Relaxed surfaces of In23MnTeAs7Se24 (Cm)

Miller indices refer to the conventional cell with roughly a = 14.5 Å, b = 16.6 Å, c = 13.9 Å, beta = 100.0°. A slab's termination, or an adsorbate's site, needn't be the most stable one. Unless it was free, the lattice is the bulk crystal's, which may come from another functional.

A (010) slab (14 As, 46 In, 2 Mn, 48 Se and 2 Te atoms, net moment 10 μB), relaxed in r2SCAN+rVV10 with the first 56 atoms held:
112
Lattice="13.8669 0 0 2.5294 14.2476 0 0 0 28.9106" pbc="T T F"
In 6.884 0.087 11.211
Se 8.519 2.143 11.347
In 0.799 3.554 11.348
Se 12.066 3.823 11.347
In 4.739 5.454 11.347
Se 5.77 7.754 11.341
Se 13.353 10.93 11.349
Se 4.443 0.641 11.385
As 2.122 5.788 11.356
In 8.222 7.13 11.365
Se 9.771 9.252 11.386
In 2.095 10.663 11.354
In 6.008 12.543 11.385
As 3.393 12.912 11.35
In 0.029 0.009 13.432
Se 11.439 0.644 13.432
Se 1.59 2.153 13.432
In 7.709 3.538 13.432
Se 5.118 3.82 13.432
In 11.665 5.453 13.432
As 9.05 5.758 13.432
In 15.128 7.13 13.432
Se 12.683 7.761 13.432
Se 2.866 9.248 13.432
Mn 8.811 10.375 13.432
Se 6.373 10.929 13.432
In 13.074 12.547 13.432
Te 10.235 12.758 13.432
Se 4.443 0.641 15.479
Se 8.519 2.143 15.518
In 0.799 3.554 15.517
Se 12.066 3.823 15.517
In 4.739 5.454 15.518
As 2.122 5.788 15.509
In 8.222 7.13 15.5
Se 5.77 7.754 15.523
Se 9.771 9.252 15.478
In 2.095 10.663 15.511
Se 13.353 10.93 15.516
In 6.008 12.543 15.479
As 3.393 12.912 15.514
In 6.884 0.087 15.653
In 8.989 10.638 17.531
In 0.007 0.008 17.586
Se 11.43 0.649 17.583
Se 1.604 2.135 17.581
In 7.725 3.514 17.642
Se 5.129 3.817 17.588
In 11.676 5.467 17.591
As 9.053 5.751 17.568
In 1.272 7.132 17.587
Se 12.694 7.773 17.589
Se 2.869 9.258 17.592
Se 6.394 10.941 17.585
In 12.941 12.591 17.581
As 10.318 12.875 17.605
Se 6.023 7.001 6.18
Se 7.247 14.197 6.21
As 2.061 5.998 6.849
As 3.313 13.134 6.857
Se 8.212 2.272 6.967
Se 9.407 9.436 6.968
Se 12.122 3.791 7.265
Se 13.381 10.921 7.285
In 6.879 0.197 7.453
In 8.14 7.332 7.488
In 0.718 3.953 7.631
In 4.495 5.554 7.555
In 1.981 11.083 7.644
In 5.748 12.704 7.577
In 0.047 0.007 9.18
In 7.811 3.483 9.164
In 11.732 5.447 9.201
In 1.322 7.122 9.171
Se 12.738 7.761 9.246
In 9.063 10.544 9.233
In 12.994 12.579 9.217
Se 11.459 0.647 9.26
Se 1.671 2.146 9.287
Se 5.166 3.786 9.336
As 9.079 5.745 9.284
Se 2.947 9.265 9.279
Se 6.419 10.931 9.339
As 10.327 12.842 9.254
Se 12.108 3.803 19.607
As 2.174 5.744 19.638
In 8.186 7.176 19.627
Se 9.858 9.257 19.633
Se 13.359 10.927 19.59
Se 4.546 0.636 19.681
Se 8.595 2.108 19.665
In 0.909 3.472 19.748
Se 5.745 7.764 19.712
In 2.14 10.612 19.741
In 6.068 12.572 19.719
As 3.409 12.882 19.657
In 4.842 5.393 19.786
In 9.527 14.235 19.785
Mn 7.51 3.682 21.269
In 8.901 11.056 21.294
In 13.787 0.216 21.446
In 11.589 5.591 21.378
In 15.151 7.338 21.44
In 12.676 12.681 21.381
Se 6.437 10.919 21.663
Se 5.19 3.868 21.772
Se 1.22 2.3 21.977
Se 2.537 9.448 21.965
Te 8.95 5.88 22.084
As 10.242 13.09 22.104
Se 14.195 14.148 22.746
Se 13.012 7.096 22.76

A (010) slab (14 As, 46 In, 2 Mn, 48 Se and 2 Te atoms, net moment 10 μB), relaxed in r2SCAN+rVV10 with the first 42 atoms held:
112
Lattice="13.8669 0 0 2.5294 14.2476 0 0 0 30.9933" pbc="T T F"
In 6.957 0.006 13.41
Se 4.505 0.63 13.433
Se 8.506 2.129 13.389
In 0.83 3.54 13.421
Se 12.088 3.806 13.426
In 4.743 5.419 13.389
As 2.128 5.788 13.425
Se 5.708 7.764 13.39
Se 9.784 9.267 13.428
In 2.063 10.678 13.427
Se 13.33 10.947 13.428
In 6.004 12.578 13.428
As 3.387 12.912 13.419
In 8.149 7.211 13.563
In 7.725 3.514 15.441
In 0.007 0.008 15.497
Se 11.43 0.649 15.5
Se 1.604 2.135 15.502
Se 5.129 3.817 15.495
In 11.676 5.467 15.492
As 9.053 5.751 15.515
In 1.272 7.132 15.497
Se 12.694 7.773 15.494
Se 2.869 9.258 15.491
Se 6.394 10.941 15.498
In 12.941 12.591 15.502
As 10.318 12.875 15.478
In 8.989 10.638 15.552
In 6.884 0.087 17.43
Se 4.443 0.641 17.604
Se 8.519 2.143 17.565
In 0.799 3.554 17.566
Se 12.066 3.823 17.566
In 4.739 5.454 17.565
As 2.122 5.788 17.574
In 8.222 7.13 17.583
Se 5.77 7.754 17.56
Se 9.771 9.252 17.605
In 2.095 10.663 17.572
Se 13.353 10.93 17.567
In 6.008 12.543 17.604
As 3.393 12.912 17.569
Se 13.203 7.057 6.166
As 9.455 6.076 6.991
Se 2.973 9.535 7.153
Se 5.63 3.959 7.272
In 1.419 7.632 7.379
In 8.069 4.098 7.881
In 11.821 6.286 8.153
Se 4.707 0.275 8.443
In 8.251 7.581 8.762
As 3.342 13.184 8.885
As 2.356 5.844 9.099
Se 9.797 9.577 9.053
Se 12.199 3.796 9.225
In 2.127 10.869 9.205
In 5.018 5.459 9.254
Se 13.435 10.922 9.263
Se 8.715 2.088 9.437
Se 5.829 7.859 9.381
In 6.9 0.234 9.605
In 5.769 12.813 9.625
In 0.852 3.855 9.66
Se 12.692 7.519 10.611
Te 8.894 5.784 11.205
In 1.416 7.137 11.239
In 9.05 10.608 11.235
In 13.056 12.505 11.21
In 2.595 14.141 11.191
Se 2.864 9.315 11.346
Se 11.51 0.587 11.431
Se 1.669 2.116 11.368
Mn 7.632 3.348 11.394
Se 5.175 3.834 11.353
In 11.635 5.297 11.388
Se 6.422 10.971 11.361
As 10.383 12.866 11.365
Se 1.599 2.191 19.647
Se 5.157 3.847 19.632
As 9.118 5.742 19.629
Se 12.774 7.711 19.563
Se 2.934 9.24 19.625
Mn 8.897 10.472 19.6
Se 6.439 10.957 19.64
In 12.9 12.421 19.605
In 0.151 0.013 19.754
In 7.785 3.485 19.758
In 11.791 5.382 19.783
In 1.331 7.017 19.803
Te 10.159 12.908 19.788
Se 11.427 0.395 20.383
In 2.117 10.979 21.333
In 4.504 5.69 21.369
In 8.165 7.358 21.388
Se 4.565 0.736 21.612
Se 9.98 9.212 21.556
Se 12.17 3.798 21.73
In 6.282 12.583 21.74
In 0.863 3.745 21.788
Se 13.464 10.919 21.769
Se 8.533 2.453 21.941
As 3.621 12.967 21.895
As 2.077 6.06 22.108
In 6.986 0.457 22.231
Se 5.972 7.399 22.551
In 13.086 13.41 22.84
In 9.334 11.222 23.113
In 0.155 0.509 23.615
Se 6.895 11.082 23.721
Se 1.708 2.412 23.84
As 10.72 13.199 24.003
Se 14.468 14.181 24.827

A (001) slab (7 As, 23 In, 1 Mn, 24 Se and 1 Te atoms, net moment 2.5 μB), relaxed in r2SCAN+rVV10 with the first 28 atoms held:
56
Lattice="11.017 0 0 -1.514 10.9125 0 0 0 25.4751" pbc="T T F"
In 7.878 2.721 10.297
In 4.742 5.446 10.318
In 1.613 8.178 10.297
In 9.499 10.908 10.287
In 3.934 1.343 10.456
In 0.79 4.081 10.456
In 8.686 6.81 10.49
In 5.551 9.54 10.49
As 10.216 2.243 11.369
As 7.086 4.967 11.375
As 3.946 7.702 11.375
As 0.817 10.428 11.369
Se 6.316 0.935 11.498
Se 3.177 3.648 11.481
Se 0.059 6.384 11.498
Se 7.946 9.125 11.496
In 10.125 2.151 14.004
In 6.998 4.919 14.015
In 3.911 7.608 14.015
In 0.739 10.325 14.004
Se 8.516 0.311 14.617
Se 5.371 3.05 14.554
Se 2.283 5.739 14.554
Se -0.862 8.478 14.617
Se 1.694 1.946 14.663
Se 9.577 4.675 14.674
Se 6.456 7.414 14.656
Se 3.315 10.129 14.674
In 9.272 4.341 6.992
In 3.026 9.781 6.992
In 1.498 1.72 7.689
Se 4.622 5.308 7.735
In 6.245 7.172 7.718
Se 9.377 10.768 7.709
Se 4.064 1.49 7.814
Se 7.687 2.494 7.776
Se 0.917 4.23 7.814
Se 8.812 6.951 7.84
Se 1.414 7.957 7.776
Se 5.674 9.683 7.84
In 5.674 3.065 17.101
In 2.256 6.041 17.101
In 8.707 0.438 17.184
Mn 6.387 7.334 17.19
In -0.763 8.685 17.184
In 1.464 1.681 17.307
In 9.337 4.408 17.325
In 3.083 9.854 17.325
Se 8.628 6.8 18.147
Se 5.549 9.481 18.147
Se 3.939 1.358 18.179
Se 0.803 4.088 18.179
Te 4.778 5.487 18.344
As 7.859 2.609 18.48
As 1.505 8.143 18.48
As 9.447 10.848 18.486

A (10-1) slab (14 As, 46 In, 2 Mn, 48 Se and 2 Te atoms, net moment 10 μB), relaxed in r2SCAN+rVV10 with the first 49 atoms held:
112
Lattice="16.6166 0 0 0 18.208 0 0 0 24.2776" pbc="T T F"
Se 0 4.092 10.039
Se 4.149 4.115 10.04
Se 8.308 4.122 10.049
Se 12.468 4.115 10.04
Se 6.223 13.201 10.048
Se 10.394 13.201 10.048
Mn 0 11.728 10.12
Se 2.046 13.205 10.067
Se 14.571 13.205 10.067
In 6.223 8.257 10.944
In 10.394 8.257 10.944
In 4.159 17.352 10.934
In 12.457 17.352 10.934
In 8.308 17.47 10.857
In 2.047 8.287 10.963
In 14.57 8.287 10.963
In 0 17.357 10.952
Se 6.225 0.701 11.646
Se 10.392 0.701 11.646
Se 2.085 0.674 11.653
Se 14.531 0.674 11.653
Se 0 9.777 11.682
Se 4.152 9.78 11.659
Se 8.308 9.772 11.666
Se 12.464 9.78 11.659
In 0 4.798 12.595
In 4.154 4.785 12.613
In 8.308 4.78 12.623
In 12.463 4.785 12.613
In 6.087 13.792 12.608
In 10.529 13.792 12.608
In 2.067 13.901 12.602
In 14.549 13.901 12.602
As 2.082 6.37 12.78
As 6.232 6.366 12.785
As 10.385 6.366 12.785
As 14.535 6.37 12.78
As 0 15.49 12.807
As 4.136 15.498 12.81
As 12.481 15.498 12.81
Te 8.308 15.537 12.947
Se 0 2.771 14.122
Se 4.151 2.761 14.127
Se 8.308 2.764 14.143
Se 12.465 2.761 14.127
Se 2.091 11.886 14.132
Se 14.526 11.886 14.132
Se 6.261 11.839 14.173
Se 10.355 11.839 14.173
As 2.073 1.889 7.141
As 6.22 1.912 7.126
As 10.396 1.912 7.126
As 14.544 1.889 7.141
As 4.183 11.046 7.152
As 12.433 11.046 7.152
As 8.308 11.051 7.162
Te 0 11.084 7.34
In 0 0.389 7.611
In 4.154 0.401 7.598
In 8.308 0.431 7.561
In 12.463 0.401 7.598
In 6.255 9.537 7.616
In 10.362 9.537 7.616
In 2.235 9.462 7.662
In 14.382 9.462 7.662
Se 6.216 7.232 8.636
Se 10.4 7.232 8.636
Se 4.169 16.308 8.639
Se 8.308 16.329 8.623
Se 12.448 16.308 8.639
Se 2.038 7.188 8.672
Se 14.579 7.188 8.672
Se 0 16.301 8.66
In 2.083 2.479 9.691
In 6.228 2.512 9.675
In 10.389 2.512 9.675
In 14.534 2.479 9.691
In 4.109 11.623 9.726
In 8.308 11.589 9.727
In 12.507 11.623 9.726
In 2.072 7.596 15.106
In 6.227 7.596 15.109
In 10.39 7.596 15.109
In 14.545 7.596 15.106
In 0 16.735 15.12
In 4.196 16.758 15.151
In 12.421 16.758 15.151
Mn 8.308 16.684 15.548
Se 4.15 8.835 15.896
Se 8.308 8.828 15.903
Se 12.467 8.835 15.896
Se 6.261 17.948 15.925
Se 10.356 17.948 15.925
Se 2.077 17.968 15.893
Se 14.539 17.968 15.893
In 0 4.318 16.042
Se 0 8.802 15.955
In 2.08 13.445 16.044
In 14.537 13.445 16.044
In 4.157 4.301 16.053
In 8.308 4.315 16.058
In 12.46 4.301 16.053
In 6.24 13.452 16.064
In 10.376 13.452 16.064
Se 2.081 5.462 17.067
Se 6.228 5.472 17.069
Se 10.389 5.472 17.069
Se 14.535 5.462 17.067
Se 0 14.592 17.065
Se 4.152 14.585 17.074
Se 12.465 14.585 17.074
Se 8.308 14.536 17.154

A (100) slab (14 As, 46 In, 2 Mn, 48 Se and 2 Te atoms, net moment 6.8 μB), relaxed in r2SCAN+rVV10 with the first 47 atoms held:
112
Lattice="13.8669 0 0 0 16.6166 0 0 0 27.1129" pbc="T T F"
Se 3.853 0 11.123
Se 10.801 2.085 11.12
Se 3.864 4.156 11.126
Se 10.823 6.225 11.137
Se 3.844 8.308 11.138
Se 10.823 10.392 11.137
Se 3.864 12.461 11.126
Se 10.801 14.531 11.12
In 6.444 0 11.405
In 13.401 2.085 11.389
In 6.46 4.21 11.429
In 13.433 6.23 11.403
In 13.433 10.387 11.403
In 6.46 12.407 11.429
In 13.401 14.532 11.389
Mn 6.282 8.308 11.692
Se 0.325 0 12.79
Se 7.255 2.086 12.8
Se 0.339 4.149 12.808
Se 7.242 6.262 12.814
Se 0.336 8.308 12.819
Se 7.242 10.354 12.814
Se 0.339 12.468 12.808
Se 7.255 14.531 12.8
Se 10.175 0 14.299
Se 3.179 2.047 14.302
Se 10.165 4.151 14.294
Se 3.24 6.217 14.313
Se 10.154 8.308 14.306
Se 3.24 10.399 14.313
Se 10.165 12.465 14.294
Se 3.179 14.569 14.302
In 12.631 0 14.934
In 5.619 2.221 14.856
In 12.609 4.154 14.935
In 5.692 6.241 14.937
In 12.599 8.308 14.937
In 5.692 10.376 14.937
In 12.609 12.463 14.935
In 5.619 14.396 14.856
As 13.466 2.082 16.279
As 6.524 4.173 16.316
As 13.46 6.232 16.279
As 6.521 8.308 16.308
As 13.46 10.385 16.279
As 6.524 12.444 16.316
As 13.466 14.535 16.279
In 7.09 6.367 6.854
In 7.09 10.25 6.854
Se 4.397 6.134 7.092
Se 4.397 10.482 7.092
Se 11.337 0 7.196
Se 4.518 1.994 7.208
Se 11.301 4.119 7.212
Se 11.324 8.308 7.245
Se 11.301 12.498 7.212
Se 4.518 14.622 7.208
In 13.623 0 8.148
In 6.789 2.256 8.24
In 13.569 4.27 8.178
In 13.597 8.308 8.238
In 13.569 12.347 8.178
In 6.789 14.361 8.24
As 7.771 0 9.106
As 0.868 2.121 9.085
As 7.652 4.504 9.066
As 7.652 12.113 9.066
As 0.868 14.496 9.085
As 0.985 6.25 9.158
Te 7.504 8.308 9.241
As 0.985 10.366 9.158
In 3.492 2.105 9.523
In 10.2 4.178 9.546
In 3.753 6.285 9.464
In 3.753 10.332 9.464
In 10.2 12.438 9.546
In 3.492 14.511 9.523
In 10.349 0 9.566
In 10.242 8.308 9.578
Te 6.466 0 16.43
In 9.15 4.169 16.639
In 2.189 6.264 16.633
In 9.127 8.308 16.649
In 2.189 10.352 16.633
In 9.15 12.448 16.639
In 9.361 0 16.709
In 2.201 2.1 16.667
In 2.201 14.517 16.667
Se 2.682 0 18.245
Se 9.635 2.096 18.228
Se 2.599 4.184 18.216
Se 9.599 6.229 18.207
Se 2.661 8.308 18.218
Se 9.599 10.388 18.207
Se 2.599 12.432 18.216
Se 9.635 14.521 18.228
In 5.216 4.293 18.6
In 12.243 6.228 18.637
In 12.243 10.389 18.637
In 5.216 12.324 18.6
Mn 5.066 0 18.703
In 12.294 2.098 18.662
In 5.31 8.308 18.665
In 12.294 14.519 18.662
Se 5.676 1.992 19.697
Se 5.676 14.625 19.697
Se 12.982 0 19.956
Se 12.831 4.17 20.037
Se 12.833 8.308 20.003
Se 12.831 12.446 20.037
Se 5.864 6.241 20.067
Se 5.864 10.375 20.067

A (112) slab (14 As, 46 In, 2 Mn, 48 Se and 2 Te atoms, net moment 9.5 μB), relaxed in r2SCAN+rVV10 with the first 56 atoms held:
112
Lattice="11.017 0 0 1.4361 27.3108 0 0 0 28.3169" pbc="T T F"
As 10.998 2.65 11.472
Se 8.703 9.302 11.475
In 7.77 14.199 11.47
In 1.524 0.559 11.62
Se 6.205 16.337 11.577
In 5.281 21.267 11.645
Se 1.383 8.32 11.92
As 10.114 15.142 12.146
Se 7.857 21.772 12.128
In 6.772 26.587 12.096
Se 3.921 1.487 12.264
In 2.992 6.42 12.325
In 0.697 13.104 12.3
Se 11.544 20.795 12.625
Te 7.936 0.161 12.837
Se 5.573 6.944 12.807
In 4.641 11.822 12.817
Se 3.087 13.976 12.96
In 2.136 18.895 13.015
Mn 11.076 25.285 12.962
Se 9.256 5.969 13.287
As 6.974 12.774 13.513
Se 4.722 19.402 13.483
In 3.785 24.3 13.516
Se 2.218 26.407 13.633
In 10.862 4.07 13.691
In 8.579 10.739 13.665
Se 8.399 18.391 13.941
Se 2.428 4.572 14.176
In 1.51 9.452 14.173
As 6.141 25.214 14.212
Se 10.974 11.602 14.329
In 7.795 23.208 14.311
In 10.026 16.503 14.407
Se 6.128 3.611 14.66
As 3.845 10.41 14.87
Se 1.588 17.044 14.857
In 11.684 21.948 14.873
In 5.448 8.37 14.994
Se 10.149 24.079 14.976
In 7.746 1.766 15.181
Se 5.311 16.063 15.285
In 9.392 7.097 15.545
Se 10.331 2.221 15.562
As 3.017 22.864 15.563
Se 7.83 9.244 15.691
In 4.607 20.817 15.669
In 6.939 14.175 15.751
Se 2.995 1.247 16.013
In 8.608 19.662 16.093
As 0.713 8.048 16.234
Se 9.484 14.663 16.21
Se 6.989 21.72 16.35
In 2.304 5.999 16.362
In 6.04 26.661 16.416
Se 2.166 13.722 16.708
Se 0.612 2.972 7.421
In 2.339 1.3 8.035
Se 10.813 15.385 8.081
Se 4.8 1.394 8.2
Se 8.447 0.572 8.487
In 1.554 13.755 8.711
Se 4.007 13.903 8.882
Se 7.633 13.014 9.152
Se 3.016 26.414 9.383
In 11.434 26.245 9.452
In 1.259 4.058 9.684
Se 6.963 25.546 9.756
As 3.384 5.405 9.897
In 9.264 11.417 10.024
Se 0.82 11.56 10.091
In 4.711 3.109 10.198
In 11.413 16.507 10.341
Se 4.62 10.772 10.449
In 8.554 2.013 10.644
As 2.515 17.871 10.585
Se 7.044 4.016 10.719
In 8.48 23.864 10.75
Se 11.072 24.005 10.711
In 3.885 15.597 10.902
Se 3.772 23.243 11.17
In 6.065 9.008 11.381
In 4.129 12.241 16.674
In 1.249 18.666 16.936
Se 8.591 27.186 16.901
In 6.426 4.705 16.994
Se 4.735 6.841 16.955
As 10.808 20.782 17.052
In 3.051 24.659 17.411
In 5.447 17.237 17.574
Se 3.786 19.337 17.615
In 10.105 3.903 17.651
Se 6.43 12.436 17.732
As 8.587 5.964 17.778
Se 11.878 25.706 17.916
In 3.33 2.486 18.28
Se 5.431 24.897 18.342
Se 1.58 4.489 18.357
Mn 9.446 15.987 18.397
Te 7.873 18.267 18.444
In 2.649 15.349 18.551
Se 11.73 17.006 18.929
In 6.961 1.425 19.107
In 0.307 0.406 19.159
As 5.515 3.563 19.188
In 6.527 14.478 19.524
Se 9.475 2.175 19.599
As 4.633 16.142 19.926
Se 8.885 14.363 20.188
In 5.538 26.871 20.167
As 2.276 1.274 20.518
Se 7.945 26.803 20.789

A (021) slab (14 As, 46 In, 2 Mn, 48 Se and 2 Te atoms, net moment 10 μB), relaxed in r2SCAN+rVV10 with the first 57 atoms held:
112
Lattice="14.4704 0 0 4.8113 15.9826 0 0 0 30.4357" pbc="T T F"
In 13.181 11.251 11.839
In 6.013 11.244 12.015
In 3.605 3.408 12.1
In 10.831 3.376 12.087
In 7.046 15.485 12.147
In 14.281 15.48 12.156
Se 7.022 0.011 12.466
Se 14.257 0.014 12.46
Se 2.596 8.048 12.49
Se 9.815 8.053 12.493
As 8.401 4.16 12.555
As 15.635 4.162 12.563
Se 10.871 12.249 12.605
Se 18.123 12.219 12.633
In 7.226 2.164 13.772
In 14.461 2.164 13.772
Mn 17.185 10.181 13.788
In 9.64 10.275 13.845
In 8.272 6.407 13.932
In 15.541 6.435 13.905
Se 13.063 6.897 14.186
Se 5.827 6.927 14.255
Te 14.59 11.022 14.3
As 7.219 11.071 14.33
Se 8.597 14.98 14.267
Se 15.845 15.001 14.282
Se 4.853 3.187 14.401
Se 12.088 3.193 14.392
In 6.013 9.095 15.547
In 3.596 1.225 15.623
In 10.84 1.25 15.646
In 13.181 8.942 15.633
In 7.062 13.316 15.696
In 14.301 13.442 15.772
Se 2.58 5.905 16.046
Se 9.815 5.903 16.049
Se 4.612 13.828 16.007
Se 11.837 13.845 16.017
As 1.165 2 16.105
As 8.399 2.008 16.103
Se 3.652 10.092 16.129
Se 10.871 10.08 16.168
In 7.221 0.023 17.332
In 19.276 15.979 17.316
In 16.895 8.161 17.356
In 8.305 4.245 17.505
In 15.507 4.256 17.467
In 9.66 8.103 17.451
Se 5.828 4.706 17.785
Se 13.062 4.782 17.78
Se 8.597 12.813 17.83
Se 15.845 12.835 17.842
Se 4.837 1.016 17.936
Se 12.099 1.029 17.945
As 7.226 8.925 17.865
As 14.461 8.906 17.896
In 5.946 6.932 18.936
Se 3.923 3.389 7.48
Se 11.147 3.371 7.464
As 8.216 6.49 8.616
As 15.437 6.482 8.618
In 2.307 2.096 8.916
In 9.532 2.087 8.909
In 3.245 5.404 8.895
In 10.485 5.389 8.879
Se 7.063 2.225 9.006
Se 14.306 2.216 9.002
Se 9.855 10.263 9.047
Se 17.015 10.251 9.005
In 7.239 4.563 10.142
In 14.485 4.551 10.147
In 8.33 8.56 10.249
In 15.591 8.525 10.286
In 9.159 12.129 10.539
In 16.465 12.071 10.616
As 6.937 13.35 10.571
As 14.241 13.349 10.555
Se 3.854 1.134 10.815
Se 11.086 1.111 10.801
Se 5.894 9.04 10.795
Se 13.123 8.971 10.807
Se 4.864 5.447 10.981
Se 12.089 5.416 10.971
In 14.133 11.233 18.919
In 6.902 11.231 18.953
In 13.26 6.906 19.244
In 8.505 15.052 19.26
In 15.747 15.083 19.273
Se 2.551 3.763 19.591
Se 9.826 3.758 19.584
Se 3.578 7.846 19.693
Se 10.827 7.842 19.741
As 6.024 15.807 19.676
As 13.259 15.815 19.69
In 4.557 13.925 20.646
In 11.792 13.92 20.637
In 0.814 2.227 20.677
In 8.101 2.261 20.668
Se 5.16 11.479 20.713
Se 12.374 11.473 20.664
Mn 9.726 5.917 21.011
In 2.176 6.003 21.068
Te 7.194 6.907 21.512
Se 9.514 14.471 21.528
Se 16.749 14.47 21.535
As 14.331 7.014 21.634
Se 6.156 2.33 22.191
In 5.607 4.804 22.21
Se 13.456 2.418 22.294
In 12.941 4.944 22.271
Se 10.616 5.159 23.148
Se 3.366 5.254 23.215
